Relaxed surfaces of BaCuSi2BS7 (P31)

Miller indices refer to the conventional cell with roughly a = 7.0 Å, c = 17.1 Å. A slab's termination, or an adsorbate's site, needn't be the most stable one. Unless it was free, the lattice is the bulk crystal's, which may come from another functional.

A (10-11) slab (6 B, 6 Ba, 6 Cu, 42 S and 12 Si atoms), relaxed in r2SCAN with the first 29 atoms held:
72
Lattice="6.9341 0 0 3.467 18.2959 0 0 0 27.0921" pbc="T T F"
S 1.833 2.423 11.591
S 6.948 17.402 11.647
S 5.014 2.345 11.692
Si 6.957 12.227 11.671
S 3.47 17.808 11.651
Cu 8.691 9.316 11.839
Si 5.139 9.363 11.803
S 6.896 14.341 12.269
S 5.162 11.401 12.539
S 3.311 14.41 12.497
S 8.624 11.442 12.567
B 3.462 2.758 12.735
Cu 6.919 2.884 12.797
Si 1.817 5.74 12.789
S 3.609 4.636 13.282
S 6.961 5.025 13.485
S 1.959 7.808 13.52
S 5.192 8.05 13.572
Cu 5.193 14.766 13.704
S 3.423 1.653 14.432
Ba 8.79 16.66 14.41
S 5.218 16.869 14.501
S 6.973 1.489 14.579
B 3.471 8.199 14.628
S 3.311 10.07 15.197
Ba 6.853 10.209 15.423
S 5.124 13.294 15.41
S 8.72 13.517 15.391
Si 5.27 1.946 15.598
S 8.387 9.852 8.021
Cu 8.63 16.874 8.58
S 5.11 0.656 8.726
S 3.519 3.655 8.728
Ba 1.749 0.746 9.008
S 7.034 3.439 8.969
B 7.326 10.184 9.331
S 6.774 11.987 9.549
S 5.266 15.529 9.642
S 8.579 15.114 9.704
Si 1.871 3.935 9.891
Ba 3.208 11.959 9.885
S 3.612 8.973 10.472
Ba 5.329 5.533 10.599
S 1.842 5.975 10.646
S 6.87 8.836 10.582
Si 5.083 0.334 10.848
B 6.899 15.585 10.832
Si 3.491 15.719 10.962
S 3.65 6.889 16.068
Ba 1.676 3.76 16.268
S 5.226 3.921 16.374
B 3.457 13.545 16.521
Si 5.052 16.423 16.544
S 7.231 6.667 16.572
Si 6.96 13.654 16.749
S 5.137 0.369 17.114
Si 1.964 7.596 17.138
S 3.406 15.336 17.287
S 6.925 15.777 17.313
Si 3.669 10.295 17.371
Cu 5.28 7.143 17.726
S 4.827 18.275 17.828
B 6.725 0.931 17.957
S 3.48 12.308 17.961
Cu 3.249 1.085 18.102
S 5.346 9.379 18.103
S 7.003 12.273 18.162
S 1.877 9.31 18.261
Si 5.062 3.777 18.579
S 6.8 2.397 18.984
S 3.18 3.036 19.065
S 5.514 5.597 19.376

A (10-11) slab (6 B, 6 Ba, 6 Cu, 42 S and 12 Si atoms), relaxed in r2SCAN with the first 27 atoms held:
72
Lattice="6.9341 0 0 3.467 18.2959 0 0 0 26.4394" pbc="T T F"
Cu 5.223 11.287 11.001
Si 8.606 11.335 10.966
S 3.429 16.312 11.432
S 5.157 13.413 11.73
S 8.629 13.372 11.701
S 6.778 16.381 11.659
B 6.929 4.729 11.898
Cu 3.452 4.855 11.959
Si 5.284 7.711 11.952
S 7.076 6.607 12.445
S 3.494 6.996 12.647
S 5.426 9.779 12.682
S 8.659 10.021 12.735
Cu 8.66 16.737 12.867
Ba 1.856 0.335 13.572
S 6.89 3.624 13.594
S 5.218 0.544 13.664
S 3.506 3.46 13.741
B 6.938 10.17 13.791
S 6.778 12.041 14.359
Ba 3.386 12.18 14.586
S 8.591 15.265 14.572
S 5.253 15.488 14.554
Si 1.803 3.917 14.76
Ba 5.159 5.823 15.331
S 6.912 8.894 15.355
S 3.584 8.99 15.377
S 1.544 2.295 7.814
S 7.013 5.603 7.849
Ba 5.259 2.588 8.145
S 3.615 5.289 8.154
S 3.509 13.795 8.78
S 5.109 17.168 8.79
S 8.7 17.356 8.778
Si 5.387 5.847 9.04
Ba 6.798 14.206 9.23
B 4.242 12.177 9.345
S 7.109 11.063 9.566
Si 1.571 2.246 9.838
Ba 1.897 7.275 9.765
S 5.333 7.908 9.798
S 3.381 10.661 9.786
B 3.499 17.534 9.908
Si 6.871 17.669 10.04
S 6.937 1.012 10.727
S 3.428 1.452 10.667
S 1.561 4.255 10.845
S 5.384 4.42 10.807
Si 3.469 14.266 10.879
S 1.692 5.884 15.557
Si 5.062 0.165 15.7
B 6.938 15.548 15.68
Si 3.461 15.766 15.884
S 1.784 2.338 16.289
S 3.53 17.863 16.379
Si 7.103 12.108 16.521
S 6.939 17.293 16.5
Si 5.189 9.204 16.674
Cu 1.831 9.092 16.813
S 4.916 1.948 17.024
B 3.371 2.95 17.085
S 6.953 14.218 17.092
S 8.864 11.37 17.248
Cu 6.848 2.967 17.351
S 5.394 11.26 17.52
Cu 4.915 13.485 17.494
S 3.174 14.69 17.591
Si 1.677 5.681 17.747
S 3.53 4.454 18.033
S 5.393 7.729 18.049
S 2.075 7.601 18.448
S 6.915 4.791 18.507

A (0001) slab (6 B, 6 Ba, 6 Cu, 42 S and 12 Si atoms), relaxed in r2SCAN with the first 34 atoms held:
72
Lattice="6.9341 0 0 0 12.0102 0 0 0 33.0823" pbc="T T F"
S 3.609 2.1 12.78
S 0.142 8.105 12.78
Ba 5.159 5.122 12.986
Ba 1.692 11.127 12.986
S 0.026 2.037 13.213
S 1.769 5.028 13.165
S 3.494 8.042 13.213
S 5.236 11.033 13.165
Si 1.817 2.928 13.661
Si 5.284 8.934 13.661
S 3.445 0.102 15.896
S 1.959 2.917 15.854
S 6.912 6.107 15.896
S 5.426 8.922 15.854
S 0.117 0.112 15.994
S 3.584 6.117 15.994
S 5.192 2.947 16.1
S 1.725 8.952 16.1
B 3.471 1.998 16.587
B 0.004 8.003 16.587
Cu 1.756 5 16.726
Cu 5.223 11.005 16.726
Si 5.139 5.049 16.76
Si 1.672 11.054 16.76
S 3.311 2.075 18.541
S 6.778 8.08 18.541
Ba 6.853 1.907 18.747
Ba 3.386 7.912 18.747
S 5.162 5.023 18.926
S 1.695 11.028 18.926
S 1.69 5.01 18.974
S 5.157 11.015 18.974
Si 3.49 0.109 19.422
Si 0.023 6.114 19.422
Si 0.328 10.164 8.779
S 4.955 2.935 10.073
S 1.535 8.833 10.113
S 5.454 8.914 10.059
S 1.837 3.103 10.156
S 3.548 5.943 10.256
S 3.353 11.61 10.273
S 6.909 11.901 10.303
S 6.866 6.051 10.354
B 0.05 7.948 10.842
Si 1.794 5.131 10.934
Cu 6.845 2.165 10.965
B 3.494 2.646 10.976
Cu 3.481 8.055 10.957
Si 5.125 10.948 10.96
S 1.799 9.14 21.537
S 3.753 0.182 21.613
S 0.097 6.184 21.576
S 5.147 8.8 21.764
S 6.893 0.012 21.898
S 1.921 2.78 22.086
S 3.378 6.031 22.349
S 5.516 3.266 22.382
B 6.162 7.46 22.558
Si 3.236 8.112 22.57
Cu 1.956 11.183 22.638
B 2.833 1.283 22.749
Si 0.156 1.846 22.794
Cu 4.945 6.116 23.923
S 6.613 7.525 24.328
Ba 5.495 10.602 24.324
Si 5.016 2.876 24.421
Ba 1.474 4.964 24.44
S 3.49 1.375 24.513
S 3.082 8.499 24.719
S 2.23 10.427 24.816
S 6.908 1.884 24.969
S 4.633 4.553 25.586

A (01-11) slab (6 B, 6 Ba, 6 Cu, 42 S and 12 Si atoms), relaxed in r2SCAN with the first 28 atoms held:
72
Lattice="6.9341 0 0 -3.467 18.2959 0 0 0 26.9627" pbc="T T F"
Cu 5.193 3.026 11.475
Si 3.49 18.069 11.453
S 0.026 11.572 11.67
S 1.833 8.357 11.798
S 3.609 11.142 11.752
S 5.014 8.358 11.925
Si 5.095 6.247 12.534
B 3.462 9.329 12.488
Cu -0.015 9.466 12.457
S 3.445 14.741 12.617
S 0.117 14.83 12.575
S -1.777 18.009 12.643
S 1.695 17.959 12.647
Si 1.672 15.904 13.333
Cu -1.711 15.889 13.39
S 1.786 3.092 13.572
S 0.003 6.11 13.65
S 5.124 2.928 13.725
S 3.481 5.789 13.899
B 3.468 3.885 14.373
Si -0.008 4.075 14.392
S 3.423 9.514 14.504
Ba 1.692 12.315 14.503
S -1.698 12.515 14.533
S 0.039 9.477 14.721
Si -1.664 10.467 15.237
S 1.725 15.971 15.535
S 3.311 0.267 15.557
S 2.542 3.64 7.527
S 5.23 1.149 7.708
S 1.626 0.529 8.041
S 0.481 3.445 7.962
B 0.11 1.647 8.598
Si 3.338 1.863 8.56
S 3.563 7.655 8.774
S 1.826 10.614 8.818
S 0.094 7.597 9.075
Ba -1.584 10.229 9.17
Si 1.87 8.507 9.501
S 1.949 13.779 9.88
S -1.843 13.99 9.947
S 3.257 16.591 9.905
Ba -0.247 16.62 9.971
Ba 1.869 5.067 10.314
S -0.065 1.726 10.549
B 3.528 14.697 10.508
S 3.296 2.06 10.616
Si 1.825 11.776 10.619
S 5.188 5.169 10.8
Ba 0.009 0.485 15.198
S -1.561 15.799 15.721
Ba 5.186 6.939 16.219
B 0.097 16.714 16.211
S 3.464 3.755 16.325
Si -1.794 13.692 16.367
S -0.031 4.268 16.476
Cu 1.83 5.341 16.975
Si 3.681 1.7 17.107
S 3.323 13.534 17.327
S -1.772 10.253 17.439
S -0.023 13.017 17.494
Si 0.906 8.147 17.683
B -0.177 11.228 17.681
Cu 3.246 11.395 17.753
S 5.512 1.58 18.037
S 2.65 7.093 18.064
S 1.341 10.347 18.214
S 0.261 16.546 18.19
S 1.958 1.41 18.459
Cu 2.117 17.77 18.639
Si -1.509 17.625 18.68
S -3.085 16.667 19.462

A (01-12) slab (9 B, 9 Ba, 9 Cu, 63 S and 18 Si atoms), relaxed in r2SCAN with the first 43 atoms held:
108
Lattice="6.9341 0 0 0 21.0457 0 0 0 30.2032" pbc="T T F"
S 3.609 12.514 12.143
Si 1.672 17.526 12.381
Cu 5.223 17.526 12.441
S 5.218 6.505 12.831
Ba 1.856 6.308 12.947
S 1.833 9.844 12.937
S 5.014 9.879 13.06
B 3.462 10.966 13.339
Cu 6.919 11.09 13.273
S 6.896 3.213 13.562
S 3.311 3.437 13.64
S 6.778 20.685 13.807
Ba 3.386 20.951 13.828
Cu 5.193 4.623 14.063
Si 5.095 8.011 14.215
S 5.236 14.586 14.45
Ba 1.692 14.385 14.475
S 1.725 18.184 14.484
S 5.426 17.999 14.649
Si 0.023 1.485 14.919
B 0.004 19.125 14.985
S 3.423 11.688 15.231
S 0.003 8.179 15.326
S 0.039 11.71 15.45
S 3.481 7.937 15.652
Si 5.27 12.803 15.68
Si 5.284 16.191 15.891
S 1.69 1.748 16.081
S 5.162 1.701 16.098
S 1.786 5.252 16.065
S 5.124 5.136 16.256
B 3.468 6.232 16.622
Si 6.926 6.42 16.59
S 3.494 16.333 16.879
S 6.912 19.639 16.937
S 3.584 19.714 16.872
S 0.142 15.94 17.074
Si 5.139 20.953 17.312
Cu 1.756 20.953 17.372
S 1.751 9.932 17.763
Ba 5.323 9.735 17.878
S 5.3 13.271 17.868
S 1.547 13.306 17.991
S 1.477 2.861 7.808
Ba 5.156 2.139 8.133
S 5.768 6.573 8.102
S 6.715 20.66 8.11
S 1.847 6.329 8.3
S 3.246 20.644 8.469
B 0.27 7.12 8.938
Cu 3.818 7.136 8.93
S 3.207 17.286 8.868
Cu 1.393 0.785 9.008
Ba 6.699 17.594 9.138
Si 1.649 4.351 9.224
S 1.606 11.282 9.481
S 2.003 14.518 9.588
S 5.104 14.922 9.616
Ba 5.316 11.862 9.67
B 3.493 15.704 10.031
Si 3.374 19.146 9.953
S 3.574 4.463 10.216
S 3.87 8.944 10.153
S 0.269 8.239 10.444
S 0.105 4.422 10.737
Si 1.993 9.521 10.715
Si 1.819 12.889 10.927
S 5.319 1.687 11.243
S 1.616 19.329 11.205
S 5.039 19.379 11.176
S 1.677 1.614 11.28
B 0.055 2.737 11.71
Si 3.503 2.875 11.675
S 3.388 16.243 12.032
S 0.104 16.27 11.986
S 0.087 12.969 12.051
B 6.87 14.36 18.22
Ba 0.124 3.351 18.462
S 3.454 6.598 18.539
Cu 3.402 14.659 18.465
S 3.89 3.088 18.605
S 6.823 6.867 18.579
Cu 1.759 8.07 19.067
Si 1.712 11.444 19.169
S 5.352 0.402 19.373
S 1.774 17.913 19.465
S 1.994 0.865 19.683
Ba 5.133 17.928 19.713
B 3.805 1.519 19.806
Si 3.697 4.787 19.87
Si 1.847 15.836 19.905
S 6.834 14.979 20.055
S 3.566 11.557 20.196
S 0.015 11.355 20.487
S 3.54 15.149 20.769
S 1.833 4.44 20.921
B 0.068 9.607 21.045
S 5.348 5.131 21.055
S 1.624 8.628 21.304
S 5.431 8.722 21.311
Si 1.888 2.297 21.432
Si 1.764 18.46 21.611
S 3.949 1.755 21.721
Si 3.502 10 21.772
Cu 5.724 3.16 21.926
S 3.54 19.07 22.232
S 6.905 18.145 22.401
S 0.403 1.927 22.771
